Relaxed point defects in AgAcOSe (P4/nmm)

Each is one defect in a periodic cell, named by the atoms that it adds and removes. Nearby atoms may have rearranged, and its site needn't be the most stable one. Unless it was free, the lattice is the bulk crystal's, which may come from another functional.

One O vacancy (Ac12Ag12O11Se12, charge +2), loosely relaxed in r2SCAN:
47
Lattice="-4.2425 8.485 0 0 -4.2425 -9.5071 -8.485 -8.485 0" pbc="T T T"
Ag -7.415 -9.515 -9.493
Ag -9.535 -7.398 -9.472
Ag -11.647 -5.34 -9.476
Ag -9.521 -3.172 -9.505
Ag -1.077 -3.198 -9.49
Ag -7.441 -1.034 -9.477
Se -5.284 -1.04 -7.752
Se -9.548 -9.532 -7.725
Se -5.313 -5.326 -7.745
Se -9.534 -5.246 -7.684
Se -9.562 -1.092 -7.694
Se -5.305 3.16 -7.744
Ac -11.817 -3.196 -6.173
Ac -7.268 -3.173 -6.182
Ac -3.182 -3.185 -6.07
Ac -7.424 -7.431 -6.025
Ac -3.152 1.047 -6.018
Ac -7.443 1.064 -6.025
O -3.188 -5.293 -4.759
O -7.543 -5.174 -4.762
O -5.313 -3.168 -4.817
O -11.541 -1.179 -4.753
O -7.533 -1.137 -4.76
O -3.172 -1.066 -4.751
O -5.302 1.058 -4.765
O -3.055 3.281 -4.753
O -5.299 5.277 -4.814
O -9.506 -7.478 -4.702
O -5.343 -7.38 -4.707
Ac -5.316 -5.233 -3.473
Ac -5.308 -1.059 -3.487
Ac -1.05 -1.133 -3.469
Ac -5.306 3.184 -3.485
Ac -9.541 -5.483 -3.347
Ac -9.542 -0.872 -3.343
Se -7.427 -7.427 -1.753
Se -7.491 -3.179 -1.813
Se -3.19 -3.196 -1.787
Se -3.171 1.034 -1.782
Se -7.414 1.083 -1.783
Se -3.112 5.307 -1.806
Ag -5.288 5.298 -0.072
Ag -5.328 -3.205 -0.039
Ag -7.431 -1.069 -0.011
Ag -3.196 -1.089 -0.008
Ag -5.297 1.063 -0.011
Ag -3.179 3.186 -0.033

One O vacancy (Ac12Ag12O11Se12, charge +1, atomic moments summing to 0.3 μB), relaxed in r2SCAN:
47
Lattice="-4.2425 8.485 0 0 -4.2425 -9.5071 -8.485 -8.485 0" pbc="T T T"
Ag -7.41 -9.523 -9.502
Ag -9.532 -7.406 -9.49
Ag -11.645 -5.326 -9.488
Ag -1.063 -3.194 -9.505
Ag -7.45 -1.043 -9.475
Se -9.542 -9.54 -7.732
Se -9.54 -5.267 -7.692
Se -5.314 -5.314 -7.744
Se -9.566 -1.093 -7.684
Se -5.297 -1.04 -7.743
Se -5.3 3.172 -7.741
Ac -11.762 -3.186 -6.109
Ac -7.318 -3.184 -6.111
Ac -3.176 -3.184 -6.053
Ac -7.422 -7.43 -6.036
Ac -7.423 1.062 -6.031
Ac -3.168 1.057 -6.026
O -3.18 -5.294 -4.754
O -7.473 -5.245 -4.765
O -5.304 -3.18 -4.784
O -11.611 -1.112 -4.755
O -7.468 -1.087 -4.757
O -3.173 -1.061 -4.752
O -5.299 1.06 -4.759
O -3.115 3.233 -4.751
O -5.301 5.29 -4.777
O -9.527 -7.451 -4.734
O -5.32 -7.407 -4.738
Ac -5.308 -5.275 -3.474
Ac -5.306 -1.054 -3.484
Ac -1.052 -1.089 -3.468
Ac -5.296 3.181 -3.479
Ac -9.535 -5.411 -3.414
Ac -9.546 -0.951 -3.42
Se -7.425 -7.426 -1.774
Se -7.474 -3.193 -1.827
Se -3.19 -3.193 -1.779
Se -3.175 1.049 -1.78
Se -7.423 1.066 -1.778
Se -3.138 5.309 -1.801
Ag -5.289 5.306 -0.052
Ag -5.337 -3.206 -0.026
Ag -7.44 -1.076 -0.013
Ag -3.198 -1.079 -0.003
Ag -9.537 1.066 -0.001
Ag -5.306 1.066 -0.006
Ag -3.178 3.187 -0.021

One Se vacancy (Ac12Ag12O12Se11, charge +2), loosely relaxed in r2SCAN:
47
Lattice="-4.2425 8.485 0 0 -4.2425 -9.5071 -8.485 -8.485 0" pbc="T T T"
Ag -9.442 -3.208 -9.498
Ag -5.4 -3.16 -9.497
Ag -9.303 -7.473 -9.389
Ag -11.646 -5.15 -9.368
Ag -3.199 -1.213 -9.372
Ag -5.533 1.113 -9.398
Se -9.55 -9.544 -7.757
Se -9.55 -5.348 -7.758
Se -5.297 -1.01 -7.771
Se -5.302 3.193 -7.763
Se -5.298 -5.306 -7.741
Se -9.554 -1.071 -7.743
Ac -7.394 -7.454 -6.052
Ac -7.432 1.061 -6.075
Ac -3.198 1.076 -6.051
Ac -11.661 -3.188 -5.994
Ac -7.412 -3.197 -6.032
Ac -3.197 -3.17 -6.024
O -9.541 -7.439 -4.795
O -7.405 -5.324 -4.774
O -3.194 -5.295 -4.784
O -7.403 -1.057 -4.789
O -3.193 -1.03 -4.76
O -5.325 1.05 -4.776
O -9.535 1.056 -4.772
O -9.551 -3.203 -4.711
O -5.31 -3.187 -4.744
O -11.656 -1.081 -4.703
O -3.178 3.204 -4.695
O -5.299 5.296 -4.716
Ac -9.498 -5.355 -3.519
Ac -5.299 -5.306 -3.483
Ac -5.309 -1.053 -3.486
Ac -9.481 -1.023 -3.519
Ac -1.104 -1.025 -3.52
Ac -5.359 3.133 -3.517
Se -7.406 -7.574 -1.791
Se -7.492 -3.235 -1.784
Se -3.106 -3.141 -1.784
Se -7.423 1.052 -1.808
Se -3.19 1.198 -1.791
Ag -5.298 -3.182 -0.058
Ag -7.338 -5.45 -0.031
Ag -7.355 -1.057 -0.014
Ag -3.28 -0.921 -0.038
Ag -1.056 1.064 -0.043
Ag -7.494 3.175 -0.019

One Se vacancy (Ac12Ag12O12Se11, charge -2), loosely relaxed in r2SCAN:
47
Lattice="-4.2425 8.485 0 0 -4.2425 -9.5071 -8.485 -8.485 0" pbc="T T T"
Ag -7.433 -9.601 -9.484
Ag -7.485 -5.382 -9.472
Ag -3.162 -5.262 -9.486
Ag -5.223 -3.027 -9.466
Ag -7.353 -1.001 -9.48
Ag -5.293 -7.44 -9.369
Ag -9.575 -3.299 -9.446
Ag -1.052 -3.191 -9.387
Se -5.315 -5.275 -7.713
Se -9.536 -1.099 -7.686
Se -9.501 -9.554 -7.642
Se -9.517 -5.297 -7.605
Se -5.326 -1.083 -7.59
Se -5.334 3.201 -7.636
Ac -3.181 1.092 -6.063
Ac -7.437 -7.457 -5.994
Ac -11.679 -3.191 -5.985
Ac -7.42 -3.208 -6.011
Ac -3.173 -3.17 -6.036
Ac -7.41 1.067 -6.029
O -5.298 -3.196 -4.757
O -9.555 -7.429 -4.706
O -7.405 -5.331 -4.698
O -3.203 -5.289 -4.728
O -9.555 -3.182 -4.67
O -7.417 -1.06 -4.723
O -3.178 -1.022 -4.747
O -9.544 1.032 -4.744
O -5.303 1.081 -4.747
O -3.177 3.204 -4.661
O -5.302 5.318 -4.66
O -11.675 -1.094 -4.643
Ac -5.294 -5.313 -3.454
Ac -5.301 -1.056 -3.484
Ac -5.348 3.183 -3.452
Ac -9.513 -5.295 -3.429
Ac -9.502 -1.057 -3.43
Ac -1.112 -1.048 -3.417
Se -7.222 -3.244 -1.803
Se -3.393 -3.112 -1.818
Se -7.439 -7.6 -1.672
Se -7.417 1.053 -1.713
Se -3.146 1.223 -1.687
Ag -11.604 -1.827 -0.907
Ag -3.275 3.908 -0.895
Ag -9.481 -3.28 -0.167
Ag -5.383 5.363 -0.129

One Se vacancy (Ac12Ag12O12Se11, charge +1, atomic moments summing to 0.5 μB), loosely relaxed in r2SCAN:
47
Lattice="-4.2425 8.485 0 0 -4.2425 -9.5071 -8.485 -8.485 0" pbc="T T T"
Ag -7.418 -5.319 -9.5
Ag -9.526 -3.2 -9.502
Ag -1.054 -3.184 -9.504
Ag -7.436 -1.056 -9.504
Se -9.555 -9.536 -7.752
Se -5.284 -1.039 -7.76
Se -5.293 3.181 -7.752
Se -9.563 -5.327 -7.742
Se -5.305 -5.299 -7.736
Se -9.544 -1.069 -7.73
Ac -7.425 1.055 -6.067
Ac -7.409 -7.447 -6.049
Ac -11.662 -3.184 -6.015
Ac -7.422 -3.195 -6.027
Ac -3.184 -3.178 -6.028
Ac -3.188 1.07 -6.049
O -9.544 -7.428 -4.764
O -7.416 -5.322 -4.751
O -3.184 -5.304 -4.764
O -7.415 -1.061 -4.761
O -3.188 -1.04 -4.752
O -9.539 1.052 -4.759
O -5.315 1.061 -4.764
O -9.557 -3.194 -4.703
O -5.305 -3.189 -4.741
O -11.664 -1.079 -4.703
O -3.181 3.203 -4.702
O -5.289 5.305 -4.707
Ac -9.518 -5.335 -3.481
Ac -5.297 -5.308 -3.474
Ac -5.309 -1.051 -3.478
Ac -9.507 -1.028 -3.483
Ac -1.091 -1.029 -3.489
Ac -5.341 3.151 -3.481
Se -7.42 -7.548 -1.754
Se -7.482 -3.224 -1.763
Se -3.112 -3.153 -1.763
Se -7.425 1.05 -1.787
Se -3.18 1.17 -1.756
Ag -7.407 -5.36 -0.004
Ag -9.607 -3.191 -0.03
Ag -5.297 -3.184 -0.028
Ag -11.66 -1.209 -0.043
Ag -3.201 -1.01 -0.01
Ag -5.316 1.073 -0.004
Ag -3.179 3.324 -0.041
Ag -5.234 5.312 -0.037

One Se vacancy (Ac12Ag12O12Se11, charge -1, atomic moments summing to 0.5 μB), loosely relaxed in r2SCAN:
47
Lattice="-4.2425 8.485 0 0 -4.2425 -9.5071 -8.485 -8.485 0" pbc="T T T"
Ag -7.435 -9.604 -9.481
Ag -7.443 -5.342 -9.478
Ag -3.171 -5.256 -9.487
Ag -9.565 -3.269 -9.456
Ag -5.247 -3.08 -9.466
Ag -7.397 -1.04 -9.48
Ag -5.293 -7.432 -9.435
Ag -1.05 -3.194 -9.415
Se -9.536 -9.547 -7.679
Se -9.527 -5.309 -7.659
Se -5.307 -5.292 -7.711
Se -9.542 -1.078 -7.7
Se -5.317 -1.068 -7.656
Se -5.324 3.188 -7.673
Ac -3.187 1.085 -6.067
Ac -7.429 -7.45 -6.01
Ac -11.679 -3.188 -6.008
Ac -7.419 -3.2 -6.017
Ac -3.175 -3.173 -6.034
Ac -7.41 1.059 -6.034
O -9.555 -7.427 -4.725
O -7.404 -5.325 -4.711
O -3.198 -5.295 -4.73
O -9.557 -3.187 -4.686
O -5.298 -3.192 -4.744
O -11.669 -1.088 -4.663
O -7.414 -1.064 -4.725
O -3.188 -1.027 -4.745
O -9.541 1.042 -4.735
O -5.305 1.071 -4.741
O -3.178 3.203 -4.678
O -5.297 5.311 -4.676
Ac -9.514 -5.309 -3.451
Ac -5.304 -1.056 -3.467
Ac -5.342 3.173 -3.458
Ac -5.297 -5.304 -3.448
Ac -9.507 -1.047 -3.443
Ac -1.103 -1.04 -3.449
Se -7.319 -3.244 -1.785
Se -3.284 -3.129 -1.795
Se -7.435 -7.611 -1.673
Se -7.416 1.053 -1.736
Se -3.158 1.233 -1.682
Ag -11.633 -1.787 -0.806
Ag -3.225 3.882 -0.786
Ag -9.467 -3.225 -0.025
Ag -5.385 5.331 -0.013

One Ag vacancy (Ac12Ag11O12Se12, charge -1), loosely relaxed in r2SCAN:
47
Lattice="-4.2425 8.485 0 0 -4.2425 -9.5071 -8.485 -8.485 0" pbc="T T T"
Ag -9.506 -7.413 -9.506
Ag -3.193 -5.295 -9.5
Ag -11.563 -5.221 -9.503
Ag -3.174 -1.065 -9.497
Se -9.541 -9.56 -7.738
Se -9.539 -5.297 -7.725
Se -5.308 -5.276 -7.738
Se -9.548 -1.052 -7.724
Se -5.309 -1.048 -7.735
Se -5.297 3.188 -7.739
Ac -3.16 1.065 -6.053
Ac -7.424 -7.425 -6.046
Ac -11.639 -3.184 -6.044
Ac -7.439 -3.189 -6.04
Ac -3.183 -3.183 -6.022
Ac -7.431 1.069 -6.044
O -9.548 -7.436 -4.753
O -7.415 -5.299 -4.759
O -3.184 -5.292 -4.752
O -5.313 -3.173 -4.761
O -11.657 -1.059 -4.757
O -3.172 -1.051 -4.754
O -7.425 -1.046 -4.763
O -5.295 1.06 -4.78
O -3.174 3.183 -4.753
O -5.294 5.298 -4.765
O -5.303 -7.418 -4.746
O -9.543 -3.181 -4.747
Ac -9.527 -5.306 -3.479
Ac -5.307 -5.293 -3.466
Ac -1.045 -1.053 -3.473
Ac -9.546 -1.047 -3.458
Ac -5.31 -1.04 -3.478
Ac -5.314 3.173 -3.484
Se -7.405 -7.427 -1.789
Se -7.42 -3.181 -1.781
Se -3.176 -3.179 -1.778
Se -7.434 1.064 -1.793
Se -3.175 1.06 -1.783
Se -3.176 5.291 -1.776
Ag -7.331 -5.394 0
Ag -5.332 -3.181 -0.002
Ag -7.519 -0.959 -0.001
Ag -5.343 1.082 -0.028
Ag -1.009 1.053 -0.026
Ag -7.535 3.1 -0.001
Ag -5.296 5.31 -0.016

One Ac vacancy (Ac11Ag12O12Se12, charge -3), relaxed in r2SCAN:
47
Lattice="-4.2425 8.485 0 0 -4.2425 -9.5071 -8.485 -8.485 0" pbc="T T T"
Ag -5.294 -7.43 -9.487
Ag -11.653 -5.289 -9.459
Ag -3.189 -5.318 -9.494
Ag -9.548 -3.173 -9.464
Ag -1.048 -3.183 -9.455
Ag -7.426 -9.565 -9.407
Se -9.507 -5.311 -7.756
Se -5.313 -1.069 -7.767
Se -5.333 3.142 -7.756
Se -9.596 -9.522 -7.743
Se -5.313 -5.273 -7.732
Se -9.498 -1.037 -7.723
Ac -7.426 1.062 -6.075
Ac -3.187 1.145 -6.054
Ac -7.422 -7.502 -6.043
Ac -7.481 -3.199 -6.031
Ac -3.137 -3.159 -6.044
O -9.55 -7.424 -4.833
O -7.386 -5.355 -4.799
O -3.214 -5.311 -4.811
O -5.309 -3.181 -4.783
O -7.395 -1.037 -4.802
O -3.228 -0.998 -4.81
O -9.508 1.063 -4.796
O -5.345 1.057 -4.803
O -7.417 -9.323 -4.575
O -9.297 -3.2 -4.576
O -1.314 -3.161 -4.602
O -3.188 2.97 -4.583
Ac -9.581 -5.285 -3.534
Ac -5.305 -5.317 -3.536
Ac -9.582 -1.106 -3.532
Ac -1.031 -1.074 -3.548
Ac -5.31 -1.037 -3.537
Ac -5.274 3.242 -3.548
Se -7.371 -3.197 -1.763
Se -3.224 -3.184 -1.796
Se -3.181 1.019 -1.758
Se -7.429 1.058 -1.808
Se -3.185 5.313 -1.787
Se -7.419 -7.384 -1.732
Ag -9.529 -3.187 -0.013
Ag -7.428 -1.075 -0.005
Ag -5.314 1.063 -0.034
Ag -7.438 3.182 -0.017
Ag -3.174 3.198 -0.02
Ag -5.317 5.308 -0.039

One interstitial O atom (Ac12Ag12O13Se12, charge -2), loosely relaxed in r2SCAN:
49
Lattice="-4.2425 8.485 0 0 -4.2425 -9.5071 -8.485 -8.485 0" pbc="T T T"
Ag -11.645 -5.32 -9.464
Ag -7.466 -1.04 -9.483
Ag -5.305 1.054 -9.485
Ag -7.348 -9.602 -9.418
Ag -3.171 -5.263 -9.426
Ag -7.486 -5.236 -9.442
Ag -9.544 -3.187 -9.431
Ag -3.214 -1.129 -9.435
Se -9.554 -5.979 -7.945
Se -9.524 -0.41 -7.901
Se -9.544 -9.753 -7.699
Se -5.318 -5.098 -7.686
Se -5.326 -1.032 -7.69
Se -5.299 3.139 -7.687
O -9.528 -3.206 -7.251
Ac -11.509 -3.201 -6.076
Ac -7.418 -7.419 -6.017
Ac -7.57 -3.163 -6.05
Ac -3.186 -3.192 -6.006
Ac -3.159 1.032 -6.029
Ac -7.456 1.092 -6.006
O -3.148 3.142 -4.762
O -9.546 -7.47 -4.715
O -5.309 -7.392 -4.689
O -7.456 -5.317 -4.738
O -5.262 -3.163 -4.688
O -1.098 -3.199 -4.712
O -11.632 -1.05 -4.737
O -3.177 -1.057 -4.746
O -7.462 -1.003 -4.736
O -5.306 1.058 -4.741
O -7.426 3.191 -4.72
O -9.558 -3.18 -4.497
Ac -5.326 -5.257 -3.473
Ac -5.326 -1.055 -3.496
Ac -1.046 -1.1 -3.488
Ac -5.283 3.197 -3.501
Ac -9.556 -5.338 -3.448
Ac -9.551 -1.04 -3.406
Se -7.411 -3.182 -1.862
Se -3.12 -3.129 -1.803
Se -3.189 1.036 -1.785
Se -7.457 1.096 -1.753
Se -3.26 5.236 -1.792
Se -7.396 -7.442 -1.736
Ag -9.527 -3.554 -0.287
Ag -5.326 -2.843 -0.265
Ag -1.047 0.994 -0.035
Ag -5.333 1.111 -0.035

One interstitial O atom (Ac12Ag12O13Se12, charge -1, atomic moments summing to 0.8 μB), loosely relaxed in r2SCAN:
49
Lattice="-4.2425 8.485 0 0 -4.2425 -9.5071 -8.485 -8.485 0" pbc="T T T"
Ag -7.351 -9.548 -9.462
Ag -11.638 -5.35 -9.48
Ag -7.488 -5.295 -9.487
Ag -3.164 -5.272 -9.455
Ag -5.324 -3.165 -9.497
Ag -1.051 -3.21 -9.496
Ag -3.22 -1.119 -9.459
Ag -7.471 -1.016 -9.488
Ag -5.305 1.056 -9.481
Se -9.545 -5.76 -7.805
Se -9.541 -0.627 -7.771
Se -9.539 -9.631 -7.711
Se -5.319 -5.218 -7.699
Se -5.326 -1.043 -7.703
Se -5.294 3.166 -7.7
O -9.536 -3.235 -7.454
Ac -11.569 -3.188 -6.065
Ac -7.418 -7.43 -5.985
Ac -7.516 -3.17 -6.049
Ac -3.185 -3.182 -6.018
Ac -3.175 1.029 -6.011
Ac -7.436 1.082 -5.998
O -3.158 3.164 -4.757
O -9.552 -7.459 -4.702
O -7.446 -5.303 -4.733
O -3.184 -5.288 -4.733
O -5.274 -3.175 -4.712
O -1.091 -3.195 -4.729
O -11.645 -1.063 -4.73
O -3.178 -1.064 -4.741
O -7.447 -1.029 -4.735
O -9.543 1.09 -4.684
O -5.305 1.06 -4.734
O -9.55 -3.18 -4.605
Ac -5.313 -5.262 -3.461
Ac -5.313 -1.06 -3.488
Ac -1.058 -1.094 -3.474
Ac -5.294 3.197 -3.488
Ac -9.556 -5.321 -3.443
Ac -9.552 -1.042 -3.428
Se -7.419 -3.182 -1.819
Se -3.149 -3.151 -1.786
Se -3.187 1.044 -1.774
Se -7.405 1.078 -1.759
Se -3.227 5.26 -1.781
Se -7.446 -7.44 -1.748
Ag -9.545 -3.422 -0.16
Ag -9.545 1.071 -0.167
Ag -5.311 -2.97 -0.139

One interstitial Se atom (Ac12Ag12O12Se13, charge -2), loosely relaxed in r2SCAN:
49
Lattice="-4.2425 8.485 0 0 -4.2425 -9.5071 -8.485 -8.485 0" pbc="T T T"
Ag -3.214 -5.357 -9.462
Ag -11.694 -5.331 -9.471
Ag -5.344 -3.187 -9.498
Ag -0.999 -3.175 -9.468
Ag -3.188 -1.056 -9.494
Ag -5.373 1.045 -9.488
Ag -9.514 -3.435 -9.255
Ag -7.538 -9.536 -9.001
Ag -5.336 -7.294 -9.002
Ag -7.295 -1.109 -9.005
Se -5.314 3.181 -7.673
Se -9.641 -9.542 -7.625
Se -9.547 -5.384 -7.632
Se -5.319 -5.202 -7.593
Se -5.214 -1.037 -7.623
Se -9.569 -1.064 -6.91
Ac -3.141 -3.169 -5.983
Ac -3.191 1.095 -5.959
Ac -7.448 -7.45 -5.891
Ac -11.668 -3.201 -5.912
Ac -7.47 -3.172 -5.914
Ac -7.402 1.047 -5.922
O -5.28 -3.146 -4.776
O -3.173 -1.028 -4.774
O -9.595 -7.405 -4.703
O -7.473 -5.301 -4.686
O -7.348 -1.056 -4.661
O -5.273 1.076 -4.697
O -7.372 3.208 -4.729
O -5.308 5.279 -4.713
O -7.52 -9.576 -4.63
O -5.3 -7.362 -4.637
O -9.581 -3.269 -4.608
O -3.193 3.173 -4.637
Ac -5.299 -5.243 -3.53
Ac -9.55 -1.05 -3.461
Ac -5.275 -1.063 -3.414
Ac -1.103 -1.053 -3.395
Ac -5.319 3.195 -3.385
Ac -9.548 -5.323 -3.341
Se -7.584 -3.059 -1.868
Se -3.051 -3.022 -1.852
Se -7.252 0.949 -1.852
Se -7.572 -7.605 -1.822
Se -3.182 1.066 -1.684
Se -3.202 5.266 -1.71
Se -5.294 -5.303 -0.616
Ag -7.38 -1.098 -0.052
Ag -9.492 -3.187 -0.008

One interstitial Se atom (Ac12Ag12O12Se13, charge -1, atomic moments summing to 0.7 μB), loosely relaxed in r2SCAN:
49
Lattice="-4.2425 8.485 0 0 -4.2425 -9.5071 -8.485 -8.485 0" pbc="T T T"
Ag -5.109 -7.136 -9.503
Ag -1.071 -3.083 -9.454
Ag -11.936 -5.281 -9.445
Ag -7.254 -5.347 -9.415
Ag -3.032 -5.227 -9.436
Ag -5.187 -3.247 -9.378
Ag -3.158 -0.991 -9.36
Ag -5.308 1.061 -9.388
Se -9.586 -9.567 -7.588
Se -9.536 -5.298 -7.557
Se -5.283 -5.332 -7.575
Se -5.333 -1.083 -7.612
Se -5.332 3.166 -7.575
Se -9.524 -1.046 -6.932
Ac -11.676 -3.189 -5.955
Ac -3.184 1.058 -5.978
Ac -7.427 -7.421 -5.888
Ac -7.421 -3.204 -5.884
Ac -3.186 -3.208 -5.929
Ac -7.422 1.054 -5.881
O -9.59 -7.422 -4.7
O -3.186 -1.058 -4.741
O -5.269 1.051 -4.681
O -3.188 3.166 -4.677
O -5.315 5.266 -4.693
O -7.431 -5.314 -4.6
O -9.568 -3.26 -4.62
O -5.282 -3.212 -4.648
O -11.732 -1.092 -4.641
O -7.365 -1.078 -4.614
O -9.549 1.114 -4.563
O -7.413 3.187 -4.621
Ac -9.563 -1.082 -3.458
Ac -9.571 -5.33 -3.376
Ac -5.272 -1.065 -3.397
Ac -1.089 -1.065 -3.423
Ac -5.289 3.171 -3.403
Ac -5.306 -5.298 -3.305
Se -7.582 -7.589 -1.797
Se -7.529 -3.062 -1.811
Se -3.059 -3.082 -1.785
Se -7.26 0.933 -1.775
Se -3.193 1.073 -1.702
Se -3.217 5.246 -1.699
Ag -9.561 0.403 -0.261
Ag -9.647 -2.746 -0.067
Se -9.665 3.003 -0.067
Ag -7.046 3.123 -0.119
Ag -7.964 -4.992 -0.03

One interstitial Ag atom (Ac12Ag13O12Se12, charge +1), loosely relaxed in r2SCAN:
49
Lattice="-4.2425 8.485 0 0 -4.2425 -9.5071 -8.485 -8.485 0" pbc="T T T"
Ag -5.265 -7.406 -9.471
Ag -7.331 -5.271 -9.48
Ag -9.463 -3.268 -9.483
Ag -5.257 -3.057 -9.497
Ag -7.473 -1.076 -9.505
Ag -9.102 -7.642 -9.418
Ag -5.681 1.224 -9.37
Ag -1.998 -2.695 -9.286
Ag -11.452 -6.293 -9.213
Ag -12.31 -3.797 -9.248
Se -9.518 -5.318 -7.731
Se -5.279 -5.273 -7.696
Se -9.509 -1.055 -7.687
Se -5.307 -1.024 -7.67
Se -5.282 3.247 -7.717
Se -9.482 -9.532 -7.648
Ac -7.362 -7.417 -5.992
Ac -7.387 -3.175 -6.023
Ac -3.168 -3.147 -5.97
Ac -7.408 1.068 -6.013
Ac -11.607 -3.159 -5.938
Ac -3.148 1.059 -5.939
O -7.377 -5.282 -4.763
O -7.391 -1.041 -4.755
O -7.385 3.206 -4.763
O -9.501 -7.427 -4.735
O -9.483 -3.174 -4.731
O -5.284 -3.157 -4.743
O -11.611 -1.038 -4.704
O -3.15 -1.043 -4.699
O -9.492 1.073 -4.741
O -5.292 1.071 -4.74
O -3.141 3.195 -4.722
O -5.279 5.325 -4.733
Ac -9.487 -5.291 -3.463
Ac -5.258 -5.27 -3.48
Ac -5.296 -1.043 -3.455
Ac -5.286 3.202 -3.47
Ac -9.478 -1.034 -3.445
Ac -1.022 -1.043 -3.436
Se -7.295 -7.348 -1.961
Se -3.115 5.298 -1.961
Se -3.202 1.048 -1.894
Se -7.347 -3.16 -1.804
Se -3.17 -3.177 -1.798
Se -7.382 1.075 -1.76
Ag -7.169 -5.381 -0.055
Ag -3.606 3.662 -0.06
Ag -3.348 -0.97 -0.036

One interstitial Ac atom (Ac13Ag12O12Se12, charge +3), loosely relaxed in r2SCAN:
49
Lattice="-4.2425 8.485 0 0 -4.2425 -9.5071 -8.485 -8.485 0" pbc="T T T"
Ag -3.184 -5.655 -9.356
Ac -9.626 -3.135 -9.448
Ag -2.974 -0.848 -9.407
Ag -5.241 0.938 -9.421
Ag -1.422 -3.228 -9.278
Ag -7.375 -0.77 -9.181
Ag -7.316 -5.609 -9.148
Ag -4.464 -3.204 -9.057
Se -9.541 -9.539 -7.573
Se -5.236 -5.365 -7.562
Se -5.238 -1.05 -7.596
Se -5.299 3.142 -7.626
Se -9.583 -5.366 -7.543
Se -9.588 -0.947 -7.508
Ac -11.822 -3.232 -5.962
Ac -7.42 -3.119 -5.977
Ac -7.407 1.069 -6.008
Ac -7.448 -7.425 -5.905
Ac -3.19 -3.218 -5.898
Ac -3.25 1.027 -5.943
O -9.619 -3.222 -4.8
O -7.504 -9.575 -4.714
O -9.59 -7.439 -4.717
O -7.469 -5.249 -4.724
O -5.354 -3.129 -4.692
O -3.229 -1.078 -4.659
O -3.263 3.175 -4.688
O -7.465 -1.036 -4.603
O -5.383 1.051 -4.6
O -7.474 3.144 -4.571
O -5.355 5.264 -4.63
O -9.512 1.052 -4.515
Ac -9.637 -5.326 -3.485
Ac -9.718 -1.268 -3.5
Ac -5.473 -5.111 -3.444
Ac -1.149 -1.054 -3.408
Ac -5.286 -1.051 -3.346
Ac -5.307 3.184 -3.33
Ag -7.901 1.035 -2.987
Se -7.604 -7.398 -1.835
Se -3.112 1.061 -1.789
Se -3.243 5.292 -1.764
Se -3.238 -3.247 -1.719
Se -7.513 -3.126 -1.705
Se -6.817 1.051 -0.846
Ag -8.1 -5.162 -0.17
Ag -12.164 -1.027 -0.185
Ag -5.427 -3.41 -0.004
Ag -9.776 -2.762 -0.034

One interstitial Ac atom (Ac13Ag12O12Se12, charge +2, atomic moments summing to 0.5 μB), loosely relaxed in r2SCAN:
49
Lattice="-4.2425 8.485 0 0 -4.2425 -9.5071 -8.485 -8.485 0" pbc="T T T"
Ag -2.929 -0.866 -9.455
Ag -3.178 -5.666 -9.361
Ag -5.228 0.929 -9.419
Ag -1.336 -3.252 -9.308
Ag -7.302 -5.572 -9.169
Ag -7.384 -0.764 -9.172
Ag -4.406 -3.199 -9.02
Se -9.576 -9.52 -7.553
Se -5.228 -1.027 -7.578
Se -5.347 3.124 -7.597
Se -9.541 -5.369 -7.54
Se -5.227 -5.373 -7.549
Se -9.586 -0.947 -7.52
Ac -11.827 -3.236 -5.985
Ac -7.425 -3.118 -5.994
Ac -7.427 1.061 -5.969
Ac -7.463 -7.424 -5.927
Ac -3.188 -3.212 -5.888
Ac -3.253 1.028 -5.942
O -9.626 -3.232 -4.827
O -7.524 -9.573 -4.738
O -9.594 -7.437 -4.717
O -7.477 -5.249 -4.743
O -5.36 -3.118 -4.703
O -3.27 3.174 -4.7
O -3.232 -1.071 -4.642
O -7.475 -1.046 -4.6
O -5.383 1.047 -4.591
O -7.478 3.152 -4.563
O -5.358 5.265 -4.631
O -9.529 1.048 -4.525
Ac -9.638 -5.32 -3.495
Ac -5.478 -5.124 -3.464
Ac -9.736 -1.262 -3.519
Ac -1.145 -1.051 -3.4
Ac -5.301 -1.05 -3.342
Ac -5.315 3.176 -3.332
Ag -7.944 1.023 -2.878
Se -7.663 -7.368 -1.834
Se -3.108 1.062 -1.802
Se -3.265 5.273 -1.788
Se -3.245 -3.24 -1.732
Se -7.502 -3.123 -1.724
Se -6.749 1.086 -0.763
Ag -8.107 -5.154 -0.161
Ag -9.746 -2.754 -0.072
Ag -12.088 -1.069 -0.105
Ag -5.443 -3.409 0
Ac -9.684 1.097 -0.016

O in place of one Ag atom (Ac12Ag11O13Se12, charge -1), loosely relaxed in r2SCAN:
48
Lattice="-4.2425 8.485 0 0 -4.2425 -9.5071 -8.485 -8.485 0" pbc="T T T"
Ag -5.256 -7.35 -9.493
Ag -3.171 -5.265 -9.502
Ag -7.469 -5.183 -9.486
Ag -1.018 -3.067 -9.462
Ag -3.175 -1.08 -9.452
Ag -11.609 -5.604 -9.288
Ag -7.314 -9.415 -9.167
Se -5.287 3.233 -7.777
Se -9.491 -5.287 -7.727
Se -5.268 -5.264 -7.718
Se -9.433 -1.004 -7.662
Se -5.288 -1.045 -7.702
Se -9.566 -9.504 -7.649
Ac -7.378 -7.387 -6.027
Ac -11.621 -3.165 -6.049
Ac -7.398 -3.138 -6.03
Ac -3.135 -3.14 -5.994
Ac -7.407 1.063 -6.001
Ac -3.13 1.057 -6.006
O -7.383 -9.529 -4.809
O -7.382 -5.254 -4.785
O -9.524 -3.159 -4.756
O -5.27 1.067 -4.758
O -7.378 3.211 -4.755
O -3.161 3.194 -4.788
O -9.488 -7.419 -4.721
O -5.27 -3.149 -4.744
O -7.378 -1.033 -4.722
O -3.143 -1.035 -4.717
O -9.533 1.087 -4.692
O -5.256 5.311 -4.74
Ac -9.533 -5.267 -3.512
Ac -5.261 -5.256 -3.474
Ac -5.269 -1.025 -3.455
Ac -5.265 3.189 -3.478
Ac -9.57 -1.045 -3.424
Ac -0.938 -1.043 -3.427
O -11.566 -0.309 -1.927
Se -3.144 -3.179 -1.779
Se -7.413 1.049 -1.784
Se -3.138 1.046 -1.775
Se -3.154 5.136 -1.778
Se -7.431 -6.972 -1.669
Se -7.376 -3.269 -1.738
Ag -9.452 -3.184 -0.01
Ag -5.312 1.11 -0.024
Ag -7.541 3.085 -0.033
Ag -5.349 5.234 -0.001
